Relaxed surfaces of Sc2CoSbCaI4 (R3m)

Miller indices refer to the conventional cell with roughly a = 4.3 Å, c = 52.4 Å. A slab's termination, or an adsorbate's site, needn't be the most stable one. Unless it was free, the lattice is the bulk crystal's, which may come from another functional.

A (0001) slab (1 Ca, 1 Co, 4 I, 1 Sb and 2 Sc atoms), relaxed in r2SCAN+rVV10 with the first 2 atoms held:
9
Lattice="4.2986 0 0 -2.1493 3.7227 0 0 0 28.9625" pbc="T T F"
I 2.149 1.241 14.64
Sc 0 0 16.38
I 0 0 7.504
Ca 2.149 1.241 9.354
I 0 2.482 11.206
Co 2.149 1.241 17.372
Sb 0 2.482 18.037
Sc 2.149 1.241 19.727
I 0 0 21.456

A (11-20) slab (6 Ca, 6 Co, 24 I, 6 Sb and 12 Sc atoms), relaxed in r2SCAN+rVV10 with the first 18 atoms held:
54
Lattice="7.4454 0 0 2.4818 17.3985 0 0 0 25.7665" pbc="T T F"
I 7.445 0.981 11.809
Sc 2.482 2.722 11.809
Co 7.445 3.714 11.809
Sb 4.964 4.379 11.809
Sc 7.445 6.068 11.809
I 2.482 7.794 11.809
I 4.964 11.25 11.809
Ca 2.482 13.097 11.809
I 7.445 14.95 11.809
I 3.723 0.981 13.958
Sc 6.204 2.722 13.958
Co 3.723 3.714 13.958
Sb 1.241 4.379 13.958
Sc 3.723 6.068 13.958
I 6.204 7.794 13.958
I 8.686 11.25 13.958
Ca 6.204 13.097 13.958
I 3.723 14.95 13.958
I 0.736 2.572 5.52
I 4.916 11.36 7.238
I 7.537 14.779 7.225
I 2.239 7.561 7.342
Sb 4.969 4.364 7.391
Sc 2.605 2.893 7.575
Co 7.46 3.71 7.646
Ca 2.484 13.035 7.552
Sc 7.339 5.945 7.842
I 3.732 0.989 9.534
Sc 3.718 6.099 9.545
Ca 6.213 13.081 9.472
Sc 6.188 2.813 9.647
I 8.685 11.216 9.627
I 3.725 14.945 9.577
Co 3.729 3.759 9.69
Sb 1.268 4.342 9.728
I 6.138 7.86 9.737
Sb 4.99 4.342 16.038
I 2.416 7.86 16.03
Sc 2.465 2.813 16.119
Co 7.452 3.759 16.077
I 4.962 11.216 16.14
I 7.455 0.989 16.232
Sc 7.44 6.099 16.222
I 7.448 14.945 16.189
Ca 2.49 13.081 16.294
Sc 3.616 5.945 17.925
Co 3.738 3.71 18.121
Sc 6.328 2.893 18.192
Ca 6.206 13.035 18.214
Sb 1.247 4.364 18.375
I 5.962 7.561 18.425
I 8.639 11.36 18.529
I 3.814 14.779 18.542
I 4.459 2.572 20.247

A (0001) slab (1 Ca, 1 Co, 4 I, 1 Sb and 2 Sc atoms), relaxed in r2SCAN+rVV10 with the first 2 atoms held:
9
Lattice="4.2986 0 0 -2.1493 3.7227 0 0 0 28.9888" pbc="T T F"
Sc 0 0 12.596
I 0 2.482 14.323
I 0 0 7.505
Sc 0 2.482 9.251
Co 0 0 10.248
Sb 2.149 1.241 10.907
I 2.149 1.241 17.784
Ca 0 2.482 19.635
I 0 0 21.486

A (0 1 -1 11) slab (4 Ca, 4 Co, 16 I, 4 Sb and 8 Sc atoms), relaxed in r2SCAN+rVV10 with the first 17 atoms held:
36
Lattice="4.2986 0 0 2.1493 22.114 0 0 0 28.9882" pbc="T T F"
Co 2.149 0.624 12.126
Sc 2.149 21.191 12.489
I 2.149 5.366 12.692
I 2.149 9.617 12.872
Ca 4.299 11.836 13.036
I 2.149 14.06 13.203
I 2.149 18.29 13.368
Sc 2.149 2.476 13.578
Sb 4.299 21.729 14.489
Co 2.149 20.44 15.055
Sc 4.299 18.894 15.418
I 4.299 3.068 15.62
I 4.299 7.319 15.801
Ca 2.149 9.538 15.965
I 4.299 11.762 16.132
I 4.299 15.992 16.297
Sc 4.299 0.178 16.507
I 4.299 0.665 7.577
Sb 2.149 4.092 8.767
Co 4.299 2.891 9.196
Sc 2.149 1.243 9.474
I 4.299 16.461 9.702
I 4.299 12.139 9.897
Ca 2.149 14.424 10.143
I 4.299 20.522 10.501
Sc 4.299 4.667 10.682
Sb 4.299 1.871 11.54
Sb 2.149 19.5 17.382
Co 4.299 18.146 17.917
Sc 2.149 16.886 18.406
I 2.149 0.664 18.592
Ca 4.299 6.91 18.848
I 2.149 9.204 19.111
I 2.149 4.876 19.295
Sc 4.299 19.838 19.473
I 2.149 19.612 21.447

A (1 0 -1 10) slab (4 Ca, 4 Co, 16 I, 4 Sb and 8 Sc atoms), relaxed in r2SCAN+rVV10 with the first 17 atoms held:
36
Lattice="4.2986 0 0 0 21.3703 0 0 0 29.1928" pbc="T T F"
Sc 0 0.775 12.59
Sb 2.149 2.844 12.638
Ca 0 13.545 12.627
I 2.149 20.008 12.59
Sc 0 4.94 12.668
I 2.149 7.066 12.675
I 0 16.495 13.572
Co 0 3.024 14.034
I 2.149 12.762 14.71
I 0 0.799 15.621
Sc 2.149 2.936 15.621
Sb 0 5.006 15.669
Sc 2.149 7.101 15.698
I 0 9.228 15.706
Ca 2.149 15.707 15.658
I 2.149 18.656 16.602
Co 2.149 5.185 17.065
I 0 10.983 7.414
Ca 2.149 11.232 9.482
I 0 5.106 9.647
Sb 0 0.915 9.661
Sc 2.149 2.923 9.71
I 2.149 14.183 10.465
Co 2.149 0.967 10.956
I 0 10.547 11.668
I 0 14.994 17.831
Sc 0 5.116 18.619
Sc 0 9.261 18.639
I 2.149 3.008 18.75
Sb 2.149 7.124 18.685
Ca 0 17.957 18.779
I 2.149 11.058 19.779
Co 0 7.48 20.005
I 2.149 18.159 20.864
Sc 2.149 8.409 21.206
I 0 6.954 22.618
